Relaxed structures from a DFT study of N on O's site in amorphous In-Zn oxide (In:Zn = 2:1)

They can include metastable forms and reference structures, such as a clean host or a free molecule. Learned potentials proposed many of the starting structures, and made any amorphous part.

A periodic cell (In48NO95Zn24, net moment 1 μB), relaxed in r2SCAN:
168
Lattice="12.9793 0 0 0 12.9793 0 0 0 12.9793" pbc="T T T"
O 0.826 4.395 0.019
In 7.392 1.658 0.288
Zn 10.323 3.362 0.315
In 12.543 11.024 0.378
O 0.349 1.729 0.527
In 4.222 7.68 0.548
In 10.3 8.691 0.582
O 10.935 12.527 0.561
O 4.668 5.631 0.69
O 2.147 7.056 0.668
Zn 7.662 6.861 0.802
O 12.045 7.247 0.798
Zn 7.129 9.938 0.821
O 8.959 10.514 0.861
O 5.293 1.393 1.027
O 8.572 3.115 1.068
In 2.656 4.949 1.084
O 6.246 8.213 1.124
O 4.01 9.722 1.143
Zn 1.901 0.55 1.258
O 7.657 0.208 1.81
In 5.666 12.332 1.8
Zn 0.66 7.429 1.933
O 11.49 9.886 1.855
O 0.776 12.023 1.908
In 0.276 3.2 1.998
O 9.358 7.446 2.037
In 2.277 10.476 1.962
O 11.203 3.81 2.125
In 10.883 5.971 2.21
In 9.747 11.988 2.278
O 3.54 12.475 2.253
O 7.33 5.79 2.529
O 2.156 2.032 2.593
Zn 8.344 4.158 2.648
O 1.089 5.098 2.582
In 4.218 2.003 2.835
In 5.332 5.67 2.775
O 6.459 10.636 2.756
O 3.926 4.12 2.902
O 3.98 7.284 2.954
O 1.16 8.998 3.048
In 5.124 9.078 2.952
O 9.896 0.92 3.374
O 12.182 7.101 3.514
Zn 12.812 12.814 3.457
O 12.711 1.843 3.623
In 7.773 0.991 3.846
In 12.022 9.362 3.765
O 5.632 0.801 3.91
O 11.394 11.598 3.912
In 10.786 2.679 4.007
O 9.637 5.443 3.999
In 8.422 7.184 3.983
O 3.499 10.132 3.991
O 8.562 11.83 4.046
Zn 3.054 12.18 4.087
O 8.235 3.051 4.234
Zn 2.581 8.189 4.266
O 6.53 8.238 4.331
In 0.41 5.677 4.494
In 7.571 10.153 4.631
O 5.694 5.029 4.808
O 1.296 12.88 4.827
In 1.455 2.071 4.854
O 9.28 8.935 4.864
O 11.885 4.252 4.988
O 3.611 2.188 5.116
In 3.759 4.274 5.17
In 10.123 12.537 5.321
O 1.669 4.208 5.397
Zn 7.498 4.411 5.45
O 1.425 7.163 5.64
Zn 4.852 0.798 5.779
O 3.955 8.12 5.812
O 12.075 9.363 5.802
O 10.766 1.514 5.931
O 3.594 12.21 5.933
O 8.053 0.694 6.013
In 10.372 5.197 6.05
O 7.739 6.352 5.95
In 5.676 6.914 5.97
In 4.1 10.181 6.124
O 6.298 10.653 6.224
Zn 0.514 8.589 6.785
In 10.258 9.229 6.793
O 9.489 11.267 6.83
In 1.515 12.094 6.789
O 4.106 5.487 6.877
O 0.905 2.199 7.033
O 8.786 4.065 6.981
Zn 2.821 6.975 7.043
O 1.916 10.033 7.04
Zn 6.997 12.45 7.015
O 10.215 7.016 7.113
In 9.139 2.037 7.236
Zn 0.703 4.24 7.22
Zn 12.124 1.376 7.325
N 5.378 0.668 7.644
O 12.649 12.532 7.647
O 11.808 4.604 7.718
Zn 8.156 7.077 7.728
O 6.008 7.639 7.912
In 6.47 9.695 8.248
O 4.407 10.314 8.243
O 8.542 9.041 8.272
O 0.041 7.684 8.458
O 6.154 3.916 8.62
O 1.965 4.873 8.581
O 2.376 12.846 8.597
O 10.806 1.899 8.677
In 1.996 1.883 8.801
In 4.097 4.527 8.779
In 11.387 6.389 8.756
O 7.105 11.677 8.793
O 8.03 1.536 8.931
Zn 7.97 4.488 8.885
O 2.951 7.676 8.895
O 11.101 10.108 8.851
In 9.231 11.196 8.921
In 4.365 12.286 9.046
In 2.51 9.728 9.121
In 6.018 1.963 9.312
Zn 1.322 6.477 9.523
O 3.792 2.549 9.565
O 8.1 6.38 9.561
In 12.307 11.836 9.555
In 11.633 3.43 9.818
In 4.896 7.56 9.875
O 0.742 10.288 10
O 9.447 3.953 10.119
O 0.543 2.361 10.183
O 10.361 12.523 10.191
O 12.438 5.24 10.29
O 10.526 7.447 10.332
In 12.137 8.87 10.285
O 6.308 8.989 10.309
In 9.435 1.525 10.427
In 8.398 8.444 10.435
O 4.55 5.633 10.483
O 5.414 0.279 10.61
O 3.418 11.078 10.636
O 8.424 10.573 10.832
O 0.624 7.477 11.137
Zn 6.901 11.975 11.079
In 9.137 5.699 11.379
Zn 1.858 11.826 11.514
O 12.95 12.393 11.54
O 6.204 2.664 11.626
O 3.807 8.437 11.599
O 10.918 2.298 11.74
O 8.276 0.372 11.834
In 1.511 2.658 11.98
In 5.529 4.619 12.006
O 11.254 9.924 12.003
In 4.412 1.534 12.051
Zn 4.534 10.259 12.052
In 9.703 11.588 12.092
In 12.541 5.934 12.239
Zn 1.852 8.475 12.18
O 2.553 0.643 12.291
Zn 11.988 0.859 12.435
O 7.334 5.478 12.416
O 8.803 7.775 12.359
O 3.421 3.415 12.57
O 10.577 5.235 12.834
O 6.011 11.293 12.798
O 1.486 10.237 12.922

A periodic cell (In48NO95Zn24, net moment 1 μB), relaxed in HSE06:
168
Lattice="12.9793 0 0 0 12.9793 0 0 0 12.9793" pbc="T T T"
O 0.85 4.38 0.017
In 7.399 1.66 0.31
Zn 10.327 3.364 0.325
In 12.539 11.016 0.412
O 0.388 1.718 0.543
In 4.25 7.666 0.522
O 2.19 7.02 0.618
In 10.32 8.675 0.623
O 10.923 12.525 0.586
O 4.701 5.622 0.656
Zn 7.667 6.869 0.779
O 12.062 7.174 0.831
Zn 7.146 9.967 0.823
O 8.991 10.528 0.904
In 2.699 4.939 1.038
O 5.299 1.386 1.059
O 8.578 3.117 1.067
O 6.257 8.232 1.09
O 3.997 9.687 1.126
Zn 1.947 0.52 1.28
O 7.65 0.221 1.832
In 5.641 12.334 1.829
Zn 0.711 7.345 1.904
O 11.571 9.806 1.865
O 0.782 11.993 1.919
In 0.36 3.208 1.983
In 2.271 10.431 1.954
O 11.291 3.804 2.113
O 9.403 7.411 2.077
In 10.88 5.917 2.222
O 3.506 12.363 2.198
In 9.655 12.126 2.28
O 7.31 5.836 2.501
O 2.231 2.008 2.611
O 1.135 5.127 2.573
Zn 8.22 4.112 2.658
O 6.457 10.632 2.74
In 5.324 5.689 2.76
In 4.289 2.069 2.872
O 3.937 4.139 2.881
O 3.987 7.302 2.915
In 5.129 9.077 2.921
O 1.179 8.918 3.031
O 9.75 1.132 3.435
Zn 12.835 12.785 3.469
O 12.799 1.85 3.611
O 12.128 7.034 3.566
In 12.048 9.233 3.736
O 11.279 11.736 3.829
O 5.525 0.647 3.878
In 7.653 1.034 3.886
In 10.944 2.687 4.006
O 9.539 5.269 3.989
In 8.399 7.133 3.977
O 3.514 10.11 3.99
O 7.397 3.087 4.062
O 8.501 11.893 4.063
Zn 3.08 12.161 4.064
Zn 2.613 8.176 4.272
O 6.528 8.257 4.313
In 0.436 5.67 4.493
In 7.568 10.155 4.593
O 5.582 5.21 4.801
O 1.313 12.882 4.841
In 1.525 2.058 4.857
O 9.237 8.908 4.858
O 11.887 4.289 4.998
O 3.663 2.238 5.135
In 3.755 4.32 5.19
In 10.064 12.594 5.312
O 1.677 4.198 5.383
Zn 7.386 4.415 5.446
O 1.423 7.155 5.645
Zn 4.823 0.776 5.793
O 3.938 8.135 5.841
O 12.059 9.376 5.753
O 10.783 1.528 5.944
O 7.727 6.346 5.94
O 3.586 12.191 5.924
O 8.064 0.74 6.035
In 10.341 5.181 6.046
In 5.675 6.984 5.968
In 4.115 10.184 6.126
O 6.317 10.647 6.213
In 10.238 9.241 6.747
Zn 0.501 8.602 6.771
O 9.525 11.29 6.831
In 1.532 12.091 6.794
O 8.757 4.026 6.908
O 4.119 5.476 6.922
O 0.929 2.205 7.036
O 1.907 10.042 7.048
Zn 7.054 12.417 6.995
Zn 2.817 6.944 7.068
O 10.224 7.012 7.079
Zn 0.7 4.238 7.236
Zn 12.142 1.367 7.334
In 9.167 2.04 7.28
N 5.378 0.667 7.669
O 11.788 4.609 7.716
Zn 8.163 7.094 7.713
O 12.706 12.549 7.702
O 6.018 7.671 7.901
O 4.422 10.335 8.241
O 8.562 9.053 8.259
In 6.487 9.709 8.254
O 0.019 7.702 8.451
O 1.96 4.953 8.554
O 2.41 12.84 8.586
O 10.824 1.893 8.697
O 6.158 3.908 8.679
In 11.386 6.397 8.736
In 1.991 1.851 8.806
In 4.088 4.529 8.794
O 7.142 11.676 8.785
Zn 7.975 4.479 8.896
O 2.956 7.718 8.906
O 11.117 10.117 8.863
In 9.25 11.171 8.928
O 8.051 1.573 8.971
In 2.515 9.757 9.111
In 4.378 12.289 9.069
In 6.024 1.959 9.318
O 3.781 2.557 9.5
O 8.132 6.383 9.54
Zn 1.311 6.522 9.524
In 12.312 11.822 9.576
In 11.626 3.435 9.832
In 4.894 7.577 9.863
O 0.746 10.278 10.005
O 9.475 3.973 10.104
O 0.566 2.39 10.182
O 10.363 12.499 10.206
O 12.409 5.247 10.291
O 10.525 7.459 10.302
In 12.133 8.871 10.293
O 6.339 8.963 10.286
In 9.46 1.487 10.447
In 8.411 8.437 10.438
O 4.58 5.649 10.471
O 5.42 0.3 10.619
O 3.42 11.08 10.638
O 8.44 10.562 10.844
O 0.6 7.479 11.149
Zn 6.92 11.992 11.114
In 9.175 5.707 11.356
Zn 1.853 11.811 11.535
O 3.828 8.437 11.592
O 12.942 12.382 11.558
O 10.924 2.284 11.744
O 6.198 2.669 11.674
O 8.294 0.372 11.866
In 1.522 2.632 11.983
In 5.581 4.64 11.972
O 11.264 9.912 12.037
In 4.428 1.535 12.091
Zn 4.512 10.271 12.087
In 9.723 11.553 12.11
In 12.551 5.909 12.241
Zn 1.869 8.466 12.166
O 2.575 0.639 12.287
O 7.371 5.499 12.37
O 8.849 7.785 12.367
Zn 11.997 0.853 12.474
O 3.413 3.399 12.554
O 10.588 5.221 12.812
O 6.005 11.31 12.813
O 1.474 10.223 12.927

A periodic cell (In48NO95Zn24, charge -1), relaxed in r2SCAN:
168
Lattice="12.9793 0 0 0 12.9793 0 0 0 12.9793" pbc="T T T"
O 0.863 4.373 0.026
In 7.396 1.636 0.29
Zn 10.303 3.37 0.31
In 12.544 11.024 0.378
O 0.35 1.722 0.498
In 4.234 7.703 0.506
O 2.177 7.041 0.61
In 10.326 8.664 0.628
O 10.918 12.547 0.562
O 4.717 5.659 0.66
Zn 7.667 6.846 0.816
O 12.058 7.171 0.844
Zn 7.146 9.947 0.834
O 8.989 10.505 0.933
O 5.291 1.376 1.032
O 8.587 3.082 1.092
In 2.708 4.954 1.056
O 6.259 8.214 1.109
O 4.019 9.714 1.135
Zn 1.923 0.535 1.259
O 7.646 0.204 1.828
O 11.582 9.818 1.847
In 5.628 12.319 1.81
Zn 0.707 7.37 1.907
O 0.766 12.012 1.896
In 0.346 3.22 1.955
In 2.276 10.453 1.952
O 11.268 3.793 2.086
O 9.387 7.396 2.076
In 10.877 5.909 2.236
O 3.486 12.4 2.198
In 9.647 12.128 2.281
O 7.315 5.808 2.526
O 2.202 2.043 2.554
O 1.1 5.176 2.56
Zn 8.215 4.079 2.674
In 5.316 5.709 2.765
O 6.471 10.632 2.751
In 4.276 2.06 2.851
O 3.918 4.156 2.868
O 3.959 7.31 2.936
In 5.125 9.086 2.939
O 1.166 8.933 3.034
O 9.738 1.099 3.433
Zn 12.811 12.772 3.447
O 12.767 1.827 3.562
O 12.078 7.066 3.595
In 12.009 9.291 3.756
O 11.287 11.684 3.843
O 5.494 0.632 3.896
In 7.627 0.99 3.93
In 10.913 2.678 3.983
O 9.527 5.243 3.994
In 8.397 7.123 3.995
O 3.502 10.14 3.989
O 7.402 3.062 4.091
O 8.505 11.886 4.076
Zn 3.095 12.194 4.068
Zn 2.584 8.201 4.268
O 6.528 8.258 4.335
In 0.421 5.708 4.491
In 7.583 10.159 4.652
In 1.482 2.054 4.823
O 5.58 5.196 4.812
O 9.274 8.886 4.841
O 1.286 12.872 4.804
O 11.898 4.277 4.945
O 3.614 2.255 5.065
In 3.728 4.34 5.185
O 1.65 4.209 5.372
In 10.076 12.567 5.356
Zn 7.375 4.414 5.457
O 1.419 7.17 5.654
O 3.924 8.156 5.821
O 12.088 9.352 5.783
Zn 4.717 0.858 5.885
O 10.826 1.542 5.927
O 3.526 12.206 5.944
In 10.372 5.163 6.039
O 7.698 6.35 5.976
In 5.653 6.987 5.983
O 8.155 0.689 6.09
In 4.108 10.209 6.126
O 6.298 10.675 6.238
Zn 0.474 8.555 6.847
In 10.266 9.152 6.768
O 9.554 11.181 6.797
In 1.484 12.079 6.781
O 8.758 4.036 6.877
O 4.071 5.509 6.932
O 0.939 2.167 7.004
Zn 2.813 7.015 7.055
O 10.169 6.957 7.13
O 1.878 10.013 7.075
Zn 6.878 12.578 7.093
Zn 0.712 4.22 7.185
Zn 12.166 1.347 7.325
In 9.204 2.06 7.27
O 12.594 12.476 7.609
N 5.355 0.697 7.664
O 11.84 4.538 7.675
Zn 8.101 7.066 7.77
O 5.961 7.725 7.915
O 4.398 10.366 8.242
O 8.522 9.018 8.279
In 6.471 9.78 8.259
O 12.913 7.563 8.454
O 1.96 4.722 8.615
O 2.26 12.864 8.629
O 10.835 1.836 8.706
O 6.147 3.966 8.652
In 2.031 1.943 8.793
In 4.096 4.534 8.823
In 11.236 6.223 8.829
O 11.149 10.042 8.822
O 7.25 11.707 8.843
Zn 8.001 4.468 8.88
O 2.902 7.651 8.912
In 9.285 11.086 8.895
In 4.29 12.382 9.007
O 8.114 2.003 9.081
In 2.53 9.731 9.135
In 6.009 1.961 9.243
Zn 1.236 6.386 9.497
In 12.369 11.781 9.538
O 7.899 6.448 9.624
O 3.791 2.562 9.685
In 11.692 3.4 9.814
O 9.8 4.513 9.765
In 4.889 7.572 9.847
O 0.742 10.22 10.018
O 0.549 2.306 10.197
O 10.405 12.404 10.191
O 12.568 5.208 10.285
In 12.122 8.797 10.26
O 6.231 9.077 10.327
In 9.493 1.31 10.415
O 10.473 7.434 10.357
O 4.554 5.661 10.517
In 8.302 8.45 10.471
O 5.437 0.286 10.599
O 3.414 11.116 10.618
O 8.453 10.522 10.857
Zn 6.911 11.947 11.024
O 0.605 7.469 11.151
In 9.179 5.804 11.362
Zn 1.877 11.846 11.54
O 12.951 12.385 11.537
O 3.793 8.466 11.56
O 10.853 2.312 11.68
O 6.245 2.672 11.667
O 8.297 0.306 11.85
In 4.442 1.548 12.026
In 1.555 2.639 11.969
In 5.594 4.635 11.991
O 11.269 9.885 12.025
Zn 4.601 10.261 11.96
Zn 1.846 8.493 12.144
In 9.716 11.503 12.128
In 12.571 5.907 12.244
O 2.579 0.65 12.294
Zn 11.98 0.87 12.418
O 7.421 5.436 12.431
O 8.79 7.811 12.406
O 3.445 3.42 12.582
O 10.599 5.212 12.79
O 6.035 11.286 12.786
O 1.492 10.242 12.915

A periodic cell (In48NO95Zn24, charge -1), relaxed in HSE06:
168
Lattice="12.9793 0 0 0 12.9793 0 0 0 12.9793" pbc="T T T"
O 0.854 4.363 0.039
In 7.388 1.636 0.297
Zn 10.29 3.384 0.308
In 12.54 11.018 0.403
O 0.343 1.718 0.512
In 4.257 7.67 0.494
O 4.739 5.629 0.634
O 2.216 6.992 0.577
O 10.912 12.531 0.571
In 10.331 8.668 0.653
Zn 7.682 6.861 0.804
Zn 7.145 9.968 0.833
O 12.069 7.135 0.876
O 5.279 1.366 1.041
In 2.731 4.918 1.025
O 8.997 10.518 0.951
O 8.571 3.087 1.075
O 6.261 8.221 1.091
O 4 9.675 1.125
Zn 1.931 0.521 1.265
O 7.634 0.217 1.835
In 5.625 12.331 1.823
Zn 0.762 7.283 1.885
O 11.597 9.797 1.876
In 2.274 10.422 1.948
O 0.775 11.988 1.914
In 0.351 3.223 1.956
O 11.275 3.804 2.094
O 9.401 7.391 2.088
O 3.486 12.356 2.193
In 10.876 5.902 2.262
In 9.632 12.161 2.294
O 7.307 5.818 2.514
O 2.213 2.029 2.558
O 1.126 5.171 2.566
Zn 8.195 4.077 2.664
In 5.317 5.696 2.749
O 6.444 10.632 2.744
O 3.93 4.144 2.847
In 4.277 2.063 2.854
O 3.975 7.296 2.914
In 5.117 9.074 2.915
O 1.187 8.867 3.011
O 9.697 1.159 3.432
Zn 12.814 12.78 3.455
O 12.789 1.855 3.573
O 12.065 7.013 3.637
In 12.073 9.178 3.732
O 11.239 11.776 3.817
O 5.486 0.639 3.882
In 7.611 1.013 3.936
In 10.931 2.671 3.993
O 9.504 5.253 4.009
In 8.375 7.125 3.992
O 3.496 10.109 3.984
O 7.345 3.073 4.071
O 8.473 11.903 4.08
Zn 3.079 12.169 4.06
Zn 2.604 8.17 4.279
O 6.508 8.261 4.316
In 0.431 5.674 4.5
In 7.549 10.167 4.627
In 1.493 2.058 4.836
O 5.559 5.219 4.791
O 1.283 12.887 4.825
O 11.879 4.281 4.947
O 9.207 8.887 4.86
O 3.614 2.259 5.068
In 3.74 4.332 5.184
O 1.667 4.198 5.373
Zn 7.383 4.427 5.434
In 10.042 12.581 5.351
O 1.414 7.145 5.661
O 12.066 9.332 5.746
O 3.914 8.143 5.84
Zn 4.695 0.84 5.886
O 10.819 1.532 5.935
O 3.522 12.177 5.928
In 10.369 5.172 6.041
O 7.679 6.354 5.967
In 5.647 6.993 5.974
O 8.154 0.709 6.091
In 4.113 10.192 6.125
O 6.294 10.66 6.232
In 10.242 9.166 6.732
Zn 0.462 8.554 6.832
O 9.599 11.205 6.817
In 1.491 12.068 6.781
O 8.762 4.034 6.867
O 4.112 5.48 6.927
O 0.948 2.184 7.028
Zn 2.808 6.953 7.082
O 10.175 6.967 7.117
O 1.863 10.018 7.067
Zn 6.897 12.576 7.104
Zn 0.731 4.233 7.224
Zn 12.162 1.349 7.332
In 9.208 2.069 7.278
N 5.357 0.677 7.661
O 11.843 4.569 7.672
O 12.647 12.504 7.665
Zn 8.104 7.093 7.753
O 5.964 7.734 7.898
In 6.476 9.775 8.25
O 4.402 10.371 8.233
O 8.532 9.036 8.27
O 12.896 7.601 8.466
O 1.983 4.904 8.56
O 2.301 12.823 8.616
O 10.833 1.86 8.713
O 6.15 3.958 8.717
In 2.019 1.865 8.8
In 4.09 4.546 8.827
In 11.248 6.244 8.817
O 7.254 11.688 8.846
Zn 8 4.488 8.888
O 2.916 7.707 8.913
O 11.15 10.061 8.854
In 9.287 11.081 8.905
In 4.322 12.367 9.009
O 8.111 1.949 9.072
In 2.524 9.765 9.115
In 6.001 1.953 9.208
Zn 1.225 6.453 9.52
O 3.761 2.585 9.599
O 7.93 6.466 9.608
In 12.354 11.77 9.558
In 11.676 3.417 9.822
O 9.794 4.51 9.769
In 4.88 7.595 9.832
O 0.745 10.223 10.021
O 0.567 2.349 10.184
O 10.393 12.407 10.2
O 12.547 5.214 10.294
O 10.48 7.442 10.339
In 12.117 8.808 10.274
O 6.25 9.059 10.3
In 9.491 1.306 10.417
O 4.59 5.679 10.499
In 8.303 8.455 10.469
O 5.426 0.324 10.596
O 3.419 11.111 10.618
O 8.461 10.521 10.866
Zn 6.913 11.967 11.04
O 0.58 7.479 11.177
In 9.213 5.831 11.342
Zn 1.868 11.832 11.541
O 12.941 12.379 11.544
O 3.814 8.453 11.573
O 10.847 2.304 11.676
O 6.223 2.689 11.718
O 8.297 0.316 11.86
In 4.436 1.56 12.048
In 1.528 2.621 11.979
In 5.656 4.668 11.952
Zn 4.565 10.266 12.002
Zn 1.866 8.482 12.145
O 11.272 9.883 12.057
In 9.717 11.494 12.138
O 2.579 0.647 12.29
In 12.567 5.895 12.253
Zn 11.966 0.86 12.437
O 7.46 5.467 12.399
O 8.821 7.832 12.4
O 3.4 3.395 12.564
O 10.604 5.212 12.769
O 6.021 11.298 12.793
O 1.479 10.231 12.927

A periodic cell (In48O96Zn24), relaxed in r2SCAN:
168
Lattice="12.9793 0 0 0 12.9793 0 0 0 12.9793" pbc="T T T"
O 0.866 4.37 0.023
In 7.413 1.636 0.292
Zn 10.311 3.37 0.317
In 12.54 11.022 0.386
O 0.359 1.716 0.523
In 4.221 7.709 0.514
O 2.163 7.055 0.622
In 10.323 8.661 0.62
O 10.914 12.544 0.567
O 4.696 5.662 0.66
Zn 7.656 6.851 0.804
O 12.051 7.176 0.828
Zn 7.141 9.949 0.822
O 8.982 10.502 0.924
O 5.308 1.391 1.037
O 8.586 3.095 1.087
In 2.693 4.966 1.058
O 6.25 8.223 1.1
O 4.019 9.732 1.126
Zn 1.933 0.538 1.283
O 7.652 0.204 1.829
O 11.568 9.822 1.848
In 5.634 12.321 1.8
Zn 0.683 7.41 1.905
O 0.77 12.016 1.903
In 0.348 3.217 1.974
In 2.278 10.466 1.954
O 11.269 3.796 2.092
O 9.387 7.401 2.07
In 10.881 5.916 2.233
O 3.503 12.414 2.205
In 9.654 12.115 2.28
O 7.31 5.827 2.519
O 2.219 2.036 2.592
O 1.103 5.159 2.56
Zn 8.217 4.102 2.665
O 6.475 10.641 2.744
In 5.314 5.716 2.763
In 4.293 2.071 2.865
O 3.921 4.158 2.875
O 3.96 7.325 2.93
In 5.127 9.097 2.935
O 1.165 8.96 3.037
O 9.757 1.099 3.436
Zn 12.827 12.774 3.462
O 12.776 1.825 3.582
O 12.098 7.083 3.573
In 12.007 9.318 3.762
O 5.513 0.651 3.914
In 7.647 1.014 3.906
O 11.301 11.681 3.85
In 10.924 2.684 3.992
O 9.532 5.26 3.986
In 8.402 7.141 3.987
O 3.508 10.159 3.993
O 7.397 3.082 4.074
O 8.511 11.895 4.077
Zn 3.099 12.195 4.078
Zn 2.581 8.216 4.26
O 6.531 8.276 4.334
In 0.428 5.722 4.479
In 7.582 10.169 4.643
In 1.503 2.055 4.833
O 5.58 5.212 4.812
O 9.276 8.905 4.848
O 1.316 12.866 4.817
O 11.905 4.292 4.952
O 3.645 2.267 5.134
In 3.729 4.356 5.182
In 10.081 12.578 5.342
O 1.655 4.22 5.361
Zn 7.372 4.422 5.451
O 1.423 7.189 5.646
Zn 4.769 0.829 5.834
O 3.93 8.174 5.813
O 12.088 9.373 5.79
O 10.809 1.537 5.939
In 10.368 5.184 6.027
O 7.703 6.362 5.967
In 5.66 7.003 5.973
O 3.582 12.235 5.964
O 8.091 0.737 6.067
In 4.105 10.219 6.128
O 6.302 10.702 6.241
Zn 0.478 8.575 6.842
In 10.267 9.184 6.774
O 9.523 11.229 6.811
In 1.517 12.12 6.808
O 8.761 4.046 6.872
O 4.063 5.532 6.928
O 0.905 2.172 6.978
Zn 2.817 7.046 7.04
Zn 0.671 4.218 7.139
O 10.173 6.978 7.125
O 1.897 10.04 7.085
Zn 6.987 12.511 7.072
Zn 12.153 1.338 7.34
In 9.193 2.069 7.267
O 12.63 12.484 7.646
O 5.412 0.672 7.657
O 11.821 4.549 7.673
Zn 8.119 7.1 7.743
O 5.944 7.731 7.911
O 4.396 10.411 8.248
O 8.514 9.038 8.274
In 6.455 9.77 8.269
O 12.94 7.552 8.442
O 2.353 0.029 8.567
O 6.2 3.912 8.552
O 1.971 4.579 8.611
O 10.824 1.849 8.711
In 2.021 2.093 8.775
In 4.148 4.526 8.776
Zn 8.003 4.547 8.827
In 11.246 6.237 8.815
O 11.134 10.038 8.817
O 7.197 11.706 8.843
O 2.899 7.625 8.913
In 9.268 11.1 8.906
O 8.087 1.766 9.023
In 4.271 12.381 9.046
In 2.528 9.707 9.146
In 6.044 1.978 9.319
Zn 1.241 6.342 9.48
O 3.884 2.538 9.592
O 7.905 6.455 9.594
In 12.356 11.774 9.557
In 11.684 3.403 9.825
O 9.759 4.465 9.78
In 4.894 7.558 9.86
O 0.738 10.218 10.012
O 0.544 2.301 10.214
O 10.402 12.399 10.198
O 12.575 5.208 10.268
O 10.473 7.424 10.346
In 12.124 8.79 10.257
O 6.235 9.063 10.329
In 9.501 1.311 10.418
O 4.592 5.629 10.477
In 8.31 8.448 10.465
O 5.429 0.287 10.56
O 3.391 11.114 10.627
O 8.445 10.527 10.851
Zn 6.912 11.941 11.031
O 0.608 7.459 11.139
In 9.167 5.788 11.36
O 6.243 2.655 11.635
O 3.785 8.46 11.557
Zn 1.864 11.843 11.565
O 12.947 12.384 11.55
O 10.857 2.306 11.689
O 8.289 0.306 11.848
In 4.443 1.539 12.046
In 1.547 2.628 11.986
In 5.569 4.62 12.007
O 11.267 9.883 12.018
Zn 4.568 10.262 11.992
Zn 1.832 8.488 12.146
In 9.716 11.501 12.128
In 12.572 5.905 12.237
O 2.587 0.645 12.308
Zn 11.982 0.87 12.438
O 7.397 5.437 12.42
O 8.789 7.799 12.394
O 3.457 3.42 12.554
O 10.603 5.206 12.776
O 6.022 11.302 12.776
O 1.487 10.239 12.919
